Relaxed structures: YSH

Biaxial strain was applied to YSH in the (11-20) plane. Positive strain is tensile. Indices refer to the conventional cell of the ordered crystal (P-6m2). The atoms and the rest of the lattice relaxed, so that the only stress is the imposed one.

YSH (P-6m2), relaxed in r2SCAN (VASP):
{"group": "P-6m2", "cell": {"a": 3.744, "c": 3.748}, "sites": [["H", "1a", 0, 0, 0], ["S", "1d", "1/3", "2/3", 0.5], ["Y", "1e", "2/3", "1/3", 0]]}

YSH (P-6m2), relaxed in AM05 (VASP):
{"group": "P-6m2", "cell": {"a": 3.706, "c": 3.683}, "sites": [["H", "1a", 0, 0, 0], ["S", "1d", "1/3", "2/3", 0.5], ["Y", "1e", "2/3", "1/3", 0]]}

YSH (P-6m2), -1.6% biaxial strain in the (11-20) plane, relaxed in r2SCAN (VASP):
{"group": "Amm2", "cell": {"a": 3.687, "b": 3.772, "c": 6.38}, "sites": [["H", "2a", 0, 0, 0.3343], ["S", "2b", 0.5, 0, 0.6662], ["Y", "2a", 0, 0, 0.9996]]}

YSH (P-6m2), -1.6% biaxial strain in the (11-20) plane, relaxed in PBEsol (Quantum ESPRESSO):
{"group": "Amm2", "cell": {"a": 3.621, "b": 3.731, "c": 6.309}, "sites": [["H", "2a", 0, 0, 0.3348], ["S", "2b", 0.5, 0, 0.6657], ["Y", "2a", 0, 0, 0.9995]]}

YSH (P-6m2), -1.6% biaxial strain in the (11-20) plane, relaxed in AM05 (VASP):
{"group": "Amm2", "cell": {"a": 3.624, "b": 3.734, "c": 6.317}, "sites": [["H", "2a", 0, 0, 0.3347], ["S", "2b", 0.5, 0, 0.6657], ["Y", "2a", 0, 0, 0.9995]]}

YSH (P-6m2), -0.8% biaxial strain in the (11-20) plane, relaxed in r2SCAN (VASP):
{"group": "Amm2", "cell": {"a": 3.717, "b": 3.757, "c": 6.432}, "sites": [["H", "2a", 0, 0, 0.3338], ["S", "2b", 0.5, 0, 0.6665], ["Y", "2a", 0, 0, 0.9998]]}

YSH (P-6m2), -0.8% biaxial strain in the (11-20) plane, relaxed in PBEsol (Quantum ESPRESSO):
{"group": "Amm2", "cell": {"a": 3.65, "b": 3.716, "c": 6.361}, "sites": [["H", "2a", 0, 0, 0.334], ["S", "2b", 0.5, 0, 0.6662], ["Y", "2a", 0, 0, 0.9997]]}

YSH (P-6m2), -0.8% biaxial strain in the (11-20) plane, relaxed in AM05 (VASP):
{"group": "Amm2", "cell": {"a": 3.653, "b": 3.72, "c": 6.368}, "sites": [["H", "2a", 0, 0, 0.334], ["S", "2b", 0.5, 0, 0.6663], ["Y", "2a", 0, 0, 0.9997]]}

YSH (P-6m2), +0.8% biaxial strain in the (11-20) plane, relaxed in r2SCAN (VASP):
{"group": "Amm2", "cell": {"a": 3.777, "b": 3.731, "c": 6.536}, "sites": [["H", "2a", 0, 0, 0.667], ["S", "2b", 0.5, 0, 0.3333], ["Y", "2a", 0, 0, 0.9997]]}

YSH (P-6m2), +0.8% biaxial strain in the (11-20) plane, relaxed in PBEsol (Quantum ESPRESSO):
{"group": "Amm2", "cell": {"a": 3.709, "b": 3.689, "c": 6.463}, "sites": [["H", "2a", 0, 0, 0.6673], ["S", "2b", 0.5, 0, 0.333], ["Y", "2a", 0, 0, 0.9997]]}

YSH (P-6m2), +0.8% biaxial strain in the (11-20) plane, relaxed in AM05 (VASP):
{"group": "Amm2", "cell": {"a": 3.712, "b": 3.693, "c": 6.471}, "sites": [["H", "2a", 0, 0, 0.6672], ["S", "2b", 0.5, 0, 0.3331], ["Y", "2a", 0, 0, 0.9997]]}

YSH (P-6m2), +1.6% biaxial strain in the (11-20) plane, relaxed in r2SCAN (VASP):
{"group": "Amm2", "cell": {"a": 3.807, "b": 3.718, "c": 6.588}, "sites": [["H", "2a", 0, 0, 0.6672], ["S", "2b", 0.5, 0, 0.3334], ["Y", "2a", 0, 0, 0.9993]]}

YSH (P-6m2), +1.6% biaxial strain in the (11-20) plane, relaxed in PBEsol (Quantum ESPRESSO):
{"group": "Amm2", "cell": {"a": 3.739, "b": 3.676, "c": 6.515}, "sites": [["H", "2a", 0, 0, 0.6678], ["S", "2b", 0.5, 0, 0.3329], ["Y", "2a", 0, 0, 0.9993]]}

YSH (P-6m2), +1.6% biaxial strain in the (11-20) plane, relaxed in AM05 (VASP):
{"group": "Amm2", "cell": {"a": 3.742, "b": 3.681, "c": 6.522}, "sites": [["H", "2a", 0, 0, 0.6677], ["S", "2b", 0.5, 0, 0.333], ["Y", "2a", 0, 0, 0.9993]]}

YSH (P-6m2), +1.6% biaxial strain in the (11-20) plane, other dimensions held, relaxed in r2SCAN (VASP):
{"group": "Amm2", "cell": {"a": 3.807, "b": 3.744, "c": 6.588}, "sites": [["H", "2a", 0, 0, 0.667], ["S", "2b", 0.5, 0, 0.3334], ["Y", "2a", 0, 0, 0.9995]]}

YSH (P-6m2), +1.6% biaxial strain in the (11-20) plane, other dimensions held, relaxed in PBEsol (Quantum ESPRESSO):
{"group": "Amm2", "cell": {"a": 3.739, "b": 3.702, "c": 6.515}, "sites": [["H", "2a", 0, 0, 0.6674], ["S", "2b", 0.5, 0, 0.3331], ["Y", "2a", 0, 0, 0.9995]]}

YSH (P-6m2), +1.6% biaxial strain in the (11-20) plane, other dimensions held, relaxed in AM05 (VASP):
{"group": "Amm2", "cell": {"a": 3.742, "b": 3.706, "c": 6.522}, "sites": [["H", "2a", 0, 0, 0.6673], ["S", "2b", 0.5, 0, 0.3331], ["Y", "2a", 0, 0, 0.9995]]}
